Relaxed point defects in BeAl2SiN4 (I-42m)

Each is one defect in a periodic cell, named by the atoms that it adds and removes. Nearby atoms may have rearranged, and its site needn't be the most stable one. Unless it was free, the lattice is the bulk crystal's, which may come from another functional.

N in place of one Si atom (Al24Be12N49Si11, charge -1), loosely relaxed in r2SCAN:
96
Lattice="-6.3304 -6.3304 -4.2229 6.3304 -6.3304 -4.2229 4.2203 -4.2203 8.4458" pbc="T T T"
N -1.077 -11.553 -7.441
Al 0.062 -10.547 -6.308
N 1.228 -11.424 -5.314
N -1.034 -9.465 -5.206
N 3.259 -9.39 -5.201
Be 2.112 -10.541 -4.29
Si -4.224 -8.432 -4.205
Si 0 -8.447 -4.215
Si 4.256 -8.39 -4.197
Be 2.118 -6.319 -4.208
N -3.159 -5.237 -3.28
N 3.219 -11.629 -3.228
N 1.033 -9.443 -3.223
N 5.268 -9.403 -3.177
N -5.233 -7.396 -3.206
N -1.033 -7.408 -3.237
N 3.242 -7.381 -3.173
N 1.02 -5.252 -3.218
Al 2.054 -12.638 -2.19
Al 0.026 -10.612 -2.19
Al 4.224 -10.535 -2.113
Al -2.112 -8.445 -2.121
Al 2.117 -8.432 -2.106
Al -4.223 -6.259 -2.082
Al -0.015 -6.33 -2.104
Al -2.129 -4.208 -2.1
Al 2.102 -4.219 -2.103
Al 6.364 -8.375 -2.025
Al 4.282 -6.289 -2.029
N 3.085 -13.747 -1.045
N 1.071 -11.593 -1.002
N 5.306 -11.571 -1.006
N -1.081 -9.573 -1.046
N 3.123 -9.535 -0.982
N -3.131 -7.361 -0.996
N 1.075 -7.355 -0.988
N -1.088 -5.291 -0.979
N 3.128 -5.297 -0.969
N 1.076 -3.128 -0.979
N 5.313 -7.343 -0.806
Be 8.402 -8.412 -0.061
Be 4.245 -4.257 -0.052
Be 4.231 -16.854 0.013
Be 4.217 -12.657 -0.025
Si 2.094 -10.569 -0.01
Si 6.329 -10.566 0
Be 0.001 -8.46 -0.019
Be 4.182 -8.48 0.037
Si -2.117 -6.329 -0.002
Si 2.094 -6.336 0.008
Be 0.002 -4.198 0.019
N 5.807 -6.852 0.521
N 5.292 -13.694 0.936
N 7.228 -7.322 0.935
N 5.348 -5.443 0.935
N 3.12 -11.591 0.983
N 7.366 -11.58 0.983
N 5.285 -9.57 0.99
N 1.068 -9.542 0.982
N -1.079 -7.372 0.972
N 3.092 -7.38 0.99
N 1.072 -5.297 0.987
N 3.144 -3.153 0.983
Al 2.104 -12.672 2.116
Al 6.336 -12.67 2.115
Al -0.016 -10.554 2.115
Al 4.213 -10.579 2.116
Al 8.437 -10.54 2.106
Al 2.09 -8.459 2.115
Al -2.123 -8.44 2.094
Al 6.268 -8.434 2.095
Al 4.233 -6.4 2.092
Al -0.008 -6.335 2.102
Al 2.114 -4.229 2.107
N 1.016 -11.637 3.232
N 5.251 -11.641 3.246
N -1.033 -9.455 3.229
N 3.199 -9.473 3.228
N 7.393 -9.464 3.226
N 1.027 -7.408 3.221
N 3.199 -5.273 3.212
N 1.035 -3.201 3.243
N 5.237 -7.428 3.276
Be 2.103 -10.537 4.223
Si -0.002 -8.427 4.22
Si 4.209 -8.448 4.24
Si 8.431 -8.441 4.217
Be 2.112 -6.337 4.214
Be 6.317 -6.342 4.222
Si 4.216 -4.233 4.195
N 3.19 -7.412 5.22
N 7.404 -7.418 5.214
N 5.235 -5.246 5.208
N 3.184 -3.189 5.186
Al 4.211 -6.321 6.341
N 3.163 -5.259 7.468

N in place of one Si atom (Al24Be12N49Si11, charge -3), loosely relaxed in r2SCAN:
96
Lattice="-6.3304 -6.3304 -4.2229 6.3304 -6.3304 -4.2229 4.2203 -4.2203 8.4458" pbc="T T T"
Be 0.001 -12.633 -8.406
N -1.08 -11.571 -7.405
Al 0.062 -10.571 -6.275
N 1.244 -11.441 -5.29
N -1.039 -9.449 -5.222
N 3.275 -9.39 -5.205
Be 2.13 -10.559 -4.275
Si 0.005 -8.442 -4.241
Si 4.253 -8.376 -4.193
N 1.029 -9.452 -3.251
N -1.026 -7.409 -3.26
N -3.152 -5.247 -3.27
N 3.264 -11.611 -3.218
N 5.267 -9.368 -3.152
N -5.248 -7.382 -3.175
N 3.196 -7.385 -3.203
N 1.001 -5.226 -3.238
N 1.538 -14.031 -3.056
Al 0.012 -10.668 -2.266
Al 2.196 -12.714 -2.132
Al 4.236 -10.516 -2.096
Al -2.083 -8.468 -2.138
Al 2.092 -8.439 -2.121
Al -0.027 -6.314 -2.132
Al 4.195 -6.285 -2.053
Al -2.119 -4.203 -2.108
Al 2.069 -4.188 -2.118
Al -4.204 -6.282 -2.045
Al 6.337 -8.318 -1.942
N -1.056 -9.614 -1.073
N 1.084 -11.631 -1.048
N 5.308 -11.563 -0.982
N 3.082 -9.547 -0.995
N -3.049 -7.367 -1.029
N 1.032 -7.362 -1.016
N -1.075 -5.274 -0.983
N 3.049 -5.282 -0.992
N 1.055 -3.103 -0.97
N 3.213 -13.732 -0.881
N 5.122 -7.319 -0.831
Be 4.242 -12.678 0.031
Si 2.071 -10.587 -0.028
Si 6.339 -10.534 0.001
Be -4.089 -8.492 0.025
Be -0.024 -8.488 -0.036
Be 4.117 -8.434 0.02
Si -2.102 -6.327 -0.003
Si 2.034 -6.331 -0.01
Be -0.009 -4.169 0.035
Be 4.166 -4.236 -0.027
Si 2.08 -2.081 0.038
N 5.523 -6.754 0.502
N 5.128 -5.299 0.9
N 5.324 -13.709 0.986
N 3.116 -11.561 0.996
N 7.368 -11.556 0.989
N -3.004 -9.651 0.97
N 1.035 -9.566 0.971
N 5.29 -9.522 0.961
N -1.083 -7.377 0.982
N 2.972 -7.391 0.977
N 1.04 -5.287 0.989
N 3.115 -3.13 0.983
Al 6.345 -8.242 1.894
Al 4.198 -6.431 2.003
Al 2.101 -12.656 2.116
Al 6.355 -12.652 2.124
Al -0.038 -10.571 2.113
Al 4.235 -10.53 2.096
Al 8.43 -10.479 2.104
Al 2.042 -8.474 2.112
Al -2.157 -8.443 2.102
Al -0.026 -6.332 2.118
Al 2.111 -4.233 2.111
N 1.003 -11.632 3.243
N 5.249 -11.623 3.226
N -1.033 -9.465 3.243
N 3.188 -9.456 3.214
N 1.005 -7.413 3.234
N 5.247 -7.41 3.222
N 3.191 -5.311 3.201
N 1.048 -3.204 3.235
N 7.391 -9.46 3.274
Be 2.101 -10.538 4.219
Be 6.352 -10.505 4.213
Si -0.008 -8.439 4.24
Si 4.225 -8.42 4.194
Si 8.442 -8.443 4.238
Be 6.335 -6.371 4.194
Be 2.114 -6.321 4.21
Si 4.27 -4.313 4.169
N 3.192 -7.404 5.203
N 7.404 -7.408 5.224
N 5.29 -5.317 5.186
Al 4.197 -6.307 6.333
N 3.159 -5.248 7.471

N in place of one Si atom (Al24Be12N49Si11, charge -5), loosely relaxed in r2SCAN:
96
Lattice="-6.3304 -6.3304 -4.2229 6.3304 -6.3304 -4.2229 4.2203 -4.2203 8.4458" pbc="T T T"
Be -0.001 -12.646 -8.433
Al 0.045 -10.66 -6.29
N 0.456 -12.215 -5.444
N 1.586 -11.091 -5.31
N -1.017 -9.484 -5.213
N 3.307 -9.36 -5.192
Be 2.079 -14.734 -4.165
Be -2.082 -10.576 -4.156
Si 0.007 -8.491 -4.207
Si 4.285 -8.378 -4.186
Be -2.139 -6.353 -4.235
Be 2.135 -6.361 -4.225
Be 2.248 -10.413 -4.08
N 5.311 -9.466 -3.262
N 3.192 -7.369 -3.251
N -3.188 -5.289 -3.318
N 5.202 -5.233 -3.288
N -1.039 -7.441 -3.232
N 0.997 -5.268 -3.234
N 1.239 -13.894 -3.092
N 3.257 -11.6 -3.15
N 1.045 -9.41 -3.146
Al 2.08 -12.682 -2.146
Al -0.035 -10.572 -2.131
Al 4.267 -10.474 -2.071
Al -2.134 -8.453 -2.091
Al 2.167 -8.398 -2.068
Al -0.023 -6.351 -2.105
Al -4.323 -6.297 -2.071
Al -2.2 -4.259 -2.086
Al 2.11 -4.259 -2.123
Al 6.339 -8.324 -2.002
Al 4.337 -6.332 -2.005
N 4.95 -7.717 -1.112
N 3.149 -13.723 -0.951
N 1.033 -11.622 -0.975
N 5.316 -11.559 -0.973
N 3.046 -9.608 -0.964
N -3.136 -7.343 -0.99
N 1.078 -7.342 -0.962
N -1.105 -5.317 -0.992
N 3.123 -5.299 -0.981
N 1.077 -3.169 -1.023
N -1.08 -9.496 -0.927
Be 4.22 -12.689 -0.006
Si 2.057 -10.609 0.001
Si 6.334 -10.538 0.023
Be 4.168 -8.496 -0.009
Be -0.031 -8.445 0.02
Si -2.153 -6.312 0.015
Si 2.123 -6.323 0.016
Be -0.018 -4.201 0.001
Si 2.08 -2.127 -0.008
N 5.285 -13.739 0.927
N 1.074 -1.108 0.913
N 3.108 -11.604 1.003
N 7.338 -11.597 1.016
N 1.058 -9.554 1.01
N 5.283 -9.573 1.026
N 3.087 -7.368 1.025
N -1.1 -7.344 1.007
N 1.081 -5.297 0.998
N 3.082 -3.101 1.006
N 5.082 -5.083 1.148
Al 2.115 -12.718 2.115
Al 6.309 -12.734 2.141
Al -0.026 -10.581 2.117
Al 4.215 -10.59 2.118
Al 8.419 -10.543 2.124
Al 2.093 -8.457 2.117
Al -2.149 -8.431 2.117
Al 6.346 -8.415 2.056
Al -0.013 -6.313 2.118
Al 4.235 -6.305 2.074
Al 2.112 -4.215 2.134
N 1.018 -11.674 3.207
N 5.23 -11.674 3.241
N -1.033 -9.467 3.211
N 3.183 -9.496 3.226
N 1.016 -7.413 3.223
N 5.218 -7.437 3.228
N 7.362 -9.502 3.256
N 3.152 -5.276 3.289
N 1.037 -3.204 3.257
Si -0.014 -8.451 4.209
Si 4.201 -8.457 4.214
Si 8.417 -8.454 4.198
Be 6.309 -6.364 4.202
Be 2.093 -6.328 4.239
Si 4.221 -4.245 4.233
N 3.162 -7.451 5.22
N 7.387 -7.431 5.202
N 5.249 -5.296 5.207
N 3.234 -3.252 5.244
Al 4.194 -6.355 6.333
N 3.178 -5.265 7.45

N in place of one Si atom (Al24Be12N49Si11, charge +2, atomic moments summing to 0.7 μB), loosely relaxed in r2SCAN:
96
Lattice="-6.3304 -6.3304 -4.2229 6.3304 -6.3304 -4.2229 4.2203 -4.2203 8.4458" pbc="T T T"
N -1.079 -11.553 -7.453
Al -0.001 -10.494 -6.365
N 1.306 -11.346 -5.391
N -1.048 -9.485 -5.191
N 3.248 -9.404 -5.191
Be 2.176 -10.483 -4.235
Si -0.006 -8.448 -4.205
Si 4.256 -8.392 -4.19
Be -2.112 -6.337 -4.225
Be 2.099 -6.328 -4.194
N -3.17 -5.223 -3.256
N 3.184 -11.634 -3.235
N 1.031 -9.477 -3.228
N 5.257 -9.404 -3.156
N -5.24 -7.396 -3.216
N -1.038 -7.416 -3.232
N 3.243 -7.388 -3.156
N 1.015 -5.258 -3.225
Al 2.069 -12.622 -2.134
Al 0.044 -10.594 -2.131
Al 4.218 -10.548 -2.106
Al -2.108 -8.457 -2.126
Al 2.107 -8.436 -2.097
Al 6.406 -8.418 -2.063
Al -4.17 -6.323 -2.139
Al -0.021 -6.332 -2.1
Al 4.238 -6.241 -2.065
Al -2.111 -4.201 -2.098
Al 2.078 -4.216 -2.109
N 3.081 -13.75 -1.044
N 1.063 -11.602 -0.975
N 5.294 -11.579 -0.999
N -1.086 -9.579 -1.046
N 3.112 -9.548 -0.966
N -3.151 -7.381 -0.983
N 1.07 -7.365 -0.985
N -1.098 -5.297 -0.972
N 3.118 -5.291 -0.962
N 1.064 -3.135 -0.974
N 5.57 -7.086 -0.846
Be 4.128 -4.162 -0.099
Be 4.228 -16.856 -0.003
Be 4.209 -12.647 -0.019
Si 2.076 -10.584 0.02
Si 6.325 -10.578 -0.008
Be -0.002 -8.455 -0.009
Si -2.116 -6.337 0.004
Si 2.082 -6.343 -0.001
Be 0.001 -4.215 0.015
Si 2.097 -2.106 0
Be 4.002 -8.664 0.183
N 6.067 -6.593 0.283
N 7.12 -7.234 0.91
N 5.431 -5.541 0.911
N 5.302 -13.702 0.956
N 3.124 -11.599 0.993
N 7.357 -11.574 0.984
N 1.062 -9.539 0.99
N 5.267 -9.536 0.974
N -1.09 -7.375 0.974
N 3.132 -7.4 0.971
N 1.073 -5.317 0.988
N 3.134 -3.155 0.977
Al 2.086 -12.668 2.118
Al 6.343 -12.659 2.119
Al -0.024 -10.555 2.123
Al 4.203 -10.596 2.14
Al 8.446 -10.556 2.103
Al 2.072 -8.469 2.134
Al -2.12 -8.446 2.098
Al 4.174 -6.41 2.15
Al -0.015 -6.343 2.104
Al 2.106 -4.243 2.093
Al 6.259 -8.493 2.153
N 1.014 -11.635 3.241
N -1.039 -9.456 3.238
N 3.19 -9.479 3.232
N 7.407 -9.466 3.217
N 1.026 -7.404 3.226
N 3.203 -5.26 3.203
N 1.041 -3.21 3.249
N 5.252 -11.65 3.256
N 5.233 -7.433 3.252
Be 2.177 -2.204 4.111
Si 4.196 -8.458 4.244
Si -0.003 -8.427 4.215
Si 8.423 -8.432 4.215
Be 2.098 -6.347 4.223
Be 6.313 -6.341 4.243
Si 4.226 -4.24 4.205
N 3.188 -7.407 5.212
N 7.397 -7.424 5.217
N 5.235 -5.252 5.211
N 3.184 -3.195 5.18
Al 4.207 -6.324 6.343
N 3.156 -5.268 7.473

N in place of one Si atom (Al24Be12N49Si11, charge -2, atomic moments summing to 0.7 μB), loosely relaxed in r2SCAN:
96
Lattice="-6.3304 -6.3304 -4.2229 6.3304 -6.3304 -4.2229 4.2203 -4.2203 8.4458" pbc="T T T"
Be 0.009 -12.635 -8.413
N -1.078 -11.563 -7.425
Al 0.063 -10.563 -6.29
N 1.231 -11.44 -5.294
N -1.041 -9.456 -5.22
N 3.271 -9.393 -5.201
Be 2.124 -10.559 -4.279
Si -0.001 -8.445 -4.236
Si 4.254 -8.382 -4.193
N -1.027 -7.41 -3.253
N -3.149 -5.246 -3.268
N 3.256 -11.618 -3.221
N 1.021 -9.457 -3.246
N 5.267 -9.374 -3.153
N -5.242 -7.385 -3.179
N 3.201 -7.387 -3.198
N 1.007 -5.235 -3.234
N 1.362 -13.93 -3.125
Al 0.013 -10.658 -2.244
Al 2.164 -12.698 -2.147
Al 4.234 -10.524 -2.102
Al -2.092 -8.457 -2.132
Al 2.093 -8.443 -2.121
Al -0.021 -6.321 -2.122
Al 4.202 -6.27 -2.073
Al -2.119 -4.205 -2.102
Al 2.075 -4.192 -2.117
Al 6.346 -8.332 -1.964
Al -4.206 -6.274 -2.05
N -1.066 -9.606 -1.069
N 1.081 -11.62 -1.04
N 5.31 -11.564 -0.988
N 3.097 -9.54 -0.991
N -3.07 -7.366 -1.014
N 1.05 -7.362 -1.006
N -1.073 -5.277 -0.979
N 3.067 -5.283 -0.99
N 1.061 -3.11 -0.972
N 3.188 -13.742 -0.937
N 5.16 -7.297 -0.838
Be 4.18 -4.23 -0.052
Si 2.113 -14.771 0
Be 4.238 -12.676 0.009
Si 2.078 -10.584 -0.025
Si 6.337 -10.542 0.004
Be -4.138 -8.459 0.024
Be -0.013 -8.479 -0.032
Be 4.128 -8.47 0.026
Si -2.099 -6.329 -0.001
Si 2.053 -6.33 -0.004
Be -0.004 -4.178 0.031
Si 2.088 -2.087 0.032
N 5.535 -6.743 0.462
N 5.173 -5.355 0.874
N 5.316 -13.705 0.97
N 3.117 -11.572 0.988
N 7.369 -11.562 0.992
N -3.049 -9.596 0.976
N 1.05 -9.558 0.972
N 5.283 -9.531 0.97
N -1.073 -7.378 0.981
N 3.022 -7.384 0.985
N 1.054 -5.289 0.992
N 3.124 -3.139 0.984
Al 6.337 -8.336 1.988
Al 2.101 -12.662 2.111
Al 6.351 -12.66 2.122
Al -0.023 -10.57 2.113
Al 4.225 -10.549 2.101
Al 8.44 -10.506 2.11
Al -2.117 -8.45 2.112
Al 2.059 -8.47 2.113
Al 4.191 -6.412 2.067
Al -0.016 -6.332 2.117
Al 2.104 -4.222 2.114
N 1.011 -11.636 3.241
N 5.249 -11.632 3.23
N -1.018 -9.469 3.245
N 3.192 -9.463 3.217
N 1.017 -7.412 3.233
N 5.243 -7.417 3.233
N 3.19 -5.285 3.211
N 1.04 -3.197 3.243
N 7.39 -9.464 3.255
Be 2.104 -10.539 4.223
Be 6.343 -10.518 4.216
Si 0.002 -8.437 4.24
Si 4.218 -8.432 4.209
Be 6.331 -6.36 4.2
Be 2.11 -6.326 4.217
Si 4.252 -4.277 4.187
N 3.193 -7.406 5.208
N 7.405 -7.412 5.213
N 5.273 -5.291 5.193
Al 4.203 -6.311 6.336
N 3.162 -5.253 7.473

N in place of one Si atom (Al24Be12N49Si11, charge -4, atomic moments summing to 0.7 μB), loosely relaxed in r2SCAN:
96
Lattice="-6.3304 -6.3304 -4.2229 6.3304 -6.3304 -4.2229 4.2203 -4.2203 8.4458" pbc="T T T"
Al -0.017 -10.607 -6.283
N 0.448 -12.219 -5.387
N 1.467 -11.202 -5.297
N -1.034 -9.466 -5.204
N 3.27 -9.397 -5.21
Si 0.005 -8.475 -4.206
Si 4.265 -8.399 -4.2
Be -2.131 -6.346 -4.223
Be 2.13 -6.35 -4.227
Be 6.32 -6.323 -4.218
Be 2.243 -10.421 -4.132
N 5.291 -9.479 -3.27
N 3.179 -7.387 -3.263
N -3.191 -5.281 -3.273
N 5.221 -5.245 -3.264
N 3.24 -11.602 -3.181
N 1.049 -9.428 -3.178
N -1.034 -7.436 -3.226
N 1.003 -5.26 -3.234
N 1.236 -13.878 -3.117
N -1.231 -11.42 -3.108
Al 2.085 -12.686 -2.144
Al -0.032 -10.578 -2.138
Al 4.251 -10.495 -2.078
Al -2.119 -8.465 -2.092
Al 2.154 -8.414 -2.077
Al -4.271 -6.354 -2.061
Al -0.011 -6.348 -2.105
Al -2.147 -4.244 -2.103
Al 2.107 -4.247 -2.118
Al 6.311 -8.366 -2.019
Al 4.29 -6.356 -2.025
N 4.971 -7.69 -1.103
N 1.041 -11.62 -0.98
N 5.311 -11.564 -0.971
N 3.051 -9.606 -0.971
N -3.12 -7.357 -0.981
N 1.08 -7.349 -0.968
N -1.095 -5.316 -0.993
N 3.115 -5.301 -0.987
N 1.077 -3.154 -1.009
N 3.156 -13.726 -0.945
N -1.069 -9.501 -0.932
Be 4.215 -12.682 0.006
Si 2.058 -10.603 0.001
Si 6.331 -10.535 0.018
Be 4.171 -8.491 -0.015
Be -0.021 -8.448 0.018
Si -2.133 -6.318 0.017
Si 2.121 -6.328 0.016
Be -0.012 -4.207 0.004
Si 2.075 -2.111 0.002
Be 8.42 -8.423 0.064
Be 4.23 -4.241 0.067
N 1.063 -1.085 0.944
N 5.287 -13.743 0.967
N 3.108 -11.597 1.007
N 7.347 -11.585 1.009
N 5.286 -9.566 1.022
N 1.062 -9.547 1.01
N 3.091 -7.368 1.022
N -1.093 -7.345 1.011
N 1.081 -5.3 0.999
N 3.077 -3.093 1.009
Al 2.101 -12.694 2.12
Al 6.318 -12.69 2.126
Al -0.023 -10.57 2.118
Al 4.212 -10.576 2.118
Al 8.426 -10.536 2.121
Al 2.095 -8.451 2.12
Al -2.141 -8.432 2.12
Al 6.354 -8.409 2.05
Al -0.008 -6.317 2.125
Al 4.244 -6.302 2.061
Al 2.115 -4.219 2.132
N 1.013 -11.654 3.225
N 5.229 -11.662 3.239
N -1.032 -9.466 3.227
N 3.181 -9.487 3.236
N 1.015 -7.417 3.24
N 5.229 -7.43 3.221
N 1.034 -3.208 3.248
N 7.378 -9.494 3.259
N 3.164 -5.273 3.28
Si 8.427 -8.453 4.209
Si -0.014 -8.45 4.228
Si 4.215 -8.449 4.208
Be 6.316 -6.36 4.2
Be 2.104 -6.322 4.234
Si 4.229 -4.244 4.228
N 3.179 -7.437 5.214
N 7.397 -7.43 5.21
N 5.256 -5.289 5.209
N 3.241 -3.249 5.241
Al 4.205 -6.345 6.331
N 3.165 -5.278 7.451

Be in place of one N atom (Al24Be13N47Si12, charge +1), loosely relaxed in r2SCAN:
96
Lattice="-6.3304 -6.3304 -4.2229 6.3304 -6.3304 -4.2229 4.2203 -4.2203 8.4458" pbc="T T T"
Al 0.24 -10.744 -6.455
N -0.894 -9.574 -5.188
N 3.221 -9.447 -5.226
Be -0.126 -10.665 -4.164
Be 2.33 -10.441 -4.178
Si 0.023 -8.37 -4.235
Si 4.247 -8.416 -4.23
N -3.072 -5.243 -3.351
N 3.173 -11.605 -3.258
N 0.976 -9.581 -3.275
N 5.25 -9.458 -3.244
N -1.01 -7.426 -3.237
N 3.178 -7.433 -3.229
N 1.029 -5.255 -3.236
N 5.255 -5.278 -3.247
Al -4.225 -6.201 -2.233
Al 2.1 -12.657 -2.121
Al 4.239 -10.542 -2.11
Al 2.112 -8.465 -2.098
Al -2.147 -8.408 -2.108
Al 6.342 -8.432 -2.123
Al 0.002 -6.323 -2.106
Al 4.221 -6.326 -2.11
Al -2.09 -4.221 -2.147
Al 2.103 -4.225 -2.117
Al -0.036 -10.557 -1.902
N 3.133 -13.738 -0.998
N 5.309 -11.562 -1.003
N 3.124 -9.553 -0.987
N 1.076 -7.379 -0.996
N 5.253 -7.407 -0.984
N -3.192 -7.291 -1.022
N -1.084 -5.296 -0.997
N 3.122 -5.311 -0.979
N 1.083 -3.14 -1.001
N 1.096 -11.605 -0.942
N -1.124 -9.469 -0.939
Si 2.128 -14.778 0.003
Be 4.244 -12.661 -0.015
Si 2.132 -10.577 0.034
Si 6.334 -10.543 -0.005
Be 4.209 -8.465 0.007
Be -0.018 -8.42 0.026
Be 8.416 -8.415 -0.014
Si 6.214 -6.386 0.049
Si -2.125 -6.316 -0.025
Si 2.097 -6.346 0.007
Be 0.002 -4.213 -0.01
Si 2.108 -2.112 -0.016
Be 4.031 -4.257 0.062
N 5.329 -13.697 0.916
N -1.085 -11.566 0.986
N 3.165 -11.606 1.01
N 7.359 -11.563 0.987
N -3.161 -9.492 0.999
N 1.096 -9.534 0.99
N 5.307 -9.521 0.984
N 3.143 -7.353 0.991
N 7.328 -7.354 0.993
N -1.104 -7.333 0.981
N 1.081 -5.301 0.978
N 3.12 -3.136 0.994
N 1.086 -1.095 0.96
N 5.206 -5.223 1.122
Al 2.169 -12.732 2.117
Al 6.338 -12.66 2.08
Al 0.024 -10.57 2.115
Al 4.244 -10.551 2.099
Al 8.433 -10.538 2.113
Al -2.105 -8.433 2.115
Al 2.12 -8.445 2.108
Al 6.323 -8.45 2.127
Al -0.004 -6.322 2.103
Al 2.087 -4.218 2.126
Al 4.165 -6.336 2.182
N 1.074 -11.681 3.219
N 5.274 -11.63 3.235
N -1.003 -9.468 3.218
N 3.231 -9.468 3.207
N 7.412 -9.468 3.249
N 1.048 -7.393 3.201
N 5.255 -7.406 3.247
N 1.023 -3.175 3.236
N 3.162 -5.228 3.271
Be -2.091 -10.557 4.208
Be 2.146 -10.537 4.176
Be 6.347 -10.535 4.23
Si 0.039 -8.433 4.19
Si 4.225 -8.443 4.222
Be 2.101 -6.317 4.224
Be 6.335 -6.35 4.253
Si 4.185 -4.201 4.259
N 3.207 -7.402 5.2
N 7.434 -7.437 5.229
Al 4.223 -6.325 6.327
N 3.144 -5.29 7.445

Be in place of one N atom (Al24Be13N47Si12, charge +3), loosely relaxed in r2SCAN:
96
Lattice="-6.3304 -6.3304 -4.2229 6.3304 -6.3304 -4.2229 4.2203 -4.2203 8.4458" pbc="T T T"
Al -0.032 -10.54 -6.528
N -0.936 -9.529 -5.177
N 3.202 -9.455 -5.203
Be -0.038 -10.572 -4.204
Si 4.248 -8.418 -4.221
Si 0.019 -8.311 -4.228
Be 2.391 -10.367 -4.064
N -0.958 -11.591 -3.255
N 0.984 -9.548 -3.284
N 5.223 -5.285 -3.269
N 1.04 -13.699 -3.246
N 3.177 -11.606 -3.246
N 5.242 -9.473 -3.24
N -1.025 -7.404 -3.226
N 3.171 -7.433 -3.237
N -3.203 -5.227 -3.222
N 1.028 -5.246 -3.239
Al -4.169 -6.393 -2.193
Al 2.118 -12.663 -2.107
Al 4.247 -10.551 -2.089
Al 6.333 -8.473 -2.13
Al -2.117 -8.44 -2.104
Al 2.119 -8.44 -2.08
Al 0.005 -6.306 -2.098
Al 4.193 -6.34 -2.125
Al -2.092 -4.21 -2.114
Al 2.095 -4.219 -2.115
Al 0.006 -10.561 -1.922
N 3.138 -13.746 -0.991
N 5.306 -11.587 -0.983
N -1.1 -9.499 -0.96
N 3.127 -9.547 -0.987
N 1.075 -7.368 -0.994
N 5.273 -7.394 -1.016
N -3.162 -7.336 -0.983
N -1.087 -5.296 -0.987
N 3.132 -5.304 -0.986
N 1.079 -3.135 -0.987
N 1.108 -11.61 -0.948
Be 4.22 -12.642 -0.02
Si 2.126 -10.566 0.033
Si 6.335 -10.555 -0.001
Be 4.197 -8.473 0.011
Be -0.004 -8.423 0.024
Si 6.283 -6.483 0.001
Si -2.102 -6.319 -0.004
Si 2.1 -6.339 0.005
Be 0.002 -4.222 -0.002
Be 4.043 -4.227 0.004
Si 2.104 -2.115 -0.014
N 5.333 -13.737 0.973
N -1.079 -11.577 0.988
N 3.158 -11.598 1.012
N 7.363 -11.579 0.983
N 1.094 -9.526 0.99
N 5.301 -9.517 0.975
N 3.156 -7.352 0.978
N -1.096 -7.345 0.986
N 1.082 -5.307 0.982
N 3.132 -3.138 0.988
N 1.064 -1.083 0.98
Al 2.109 -12.67 2.108
Al 6.346 -12.647 2.102
Al 0.009 -10.554 2.11
Al 8.439 -10.551 2.106
Al 4.225 -10.528 2.102
Al 6.32 -8.458 2.119
Al -2.106 -8.444 2.108
Al 2.118 -8.437 2.109
Al 0.001 -6.331 2.109
Al 4.21 -6.339 2.128
Al 2.098 -4.231 2.118
N 1.05 -11.647 3.244
N 5.266 -11.608 3.227
N -1.019 -9.471 3.234
N 3.194 -9.467 3.239
N 7.406 -9.471 3.23
N 1.038 -7.409 3.224
N 5.258 -7.404 3.229
N 3.208 -5.237 3.224
N 1.028 -3.193 3.233
Be 2.119 -10.54 4.205
Be 6.338 -10.524 4.225
Si 0.018 -8.436 4.191
Si 4.219 -8.433 4.223
Si 8.423 -8.44 4.199
Be 2.113 -6.334 4.22
Be 6.328 -6.345 4.249
Si 4.206 -4.22 4.245
Be 2.118 -2.144 4.22
N 3.193 -7.407 5.206
N 7.428 -7.431 5.229
N 3.185 -3.188 5.213
Al 4.221 -6.329 6.328
N 3.142 -5.297 7.452
Be 4.218 -4.234 8.408
